Relaxed crystal structures

LaPd2 (Fd-3m), relaxed in r2SCAN:
{"group": "Fd-3m", "origin": 2, "cell": {"a": 7.828}, "sites": [["La", "8a", 0.125, 0.125, 0.125], ["Pd", "16d", 0.5, 0.5, 0.5]]}

ThPt2 (Fd-3m), relaxed in r2SCAN:
{"group": "Fd-3m", "origin": 2, "cell": {"a": 7.801}, "sites": [["Th", "8a", 0.125, 0.125, 0.125], ["Pt", "16d", 0.5, 0.5, 0.5]]}

LaZn2 (Fd-3m), relaxed in LDA:
{"group": "Fd-3m", "origin": 2, "cell": {"a": 7.736}, "sites": [["La", "8a", 0.125, 0.125, 0.125], ["Zn", "16d", 0.5, 0.5, 0.5]]}

MgPt2 (Fd-3m), relaxed in LDA:
{"group": "Fd-3m", "origin": 2, "cell": {"a": 7.368}, "sites": [["Mg", "8a", 0.125, 0.125, 0.125], ["Pt", "16d", 0.5, 0.5, 0.5]]}
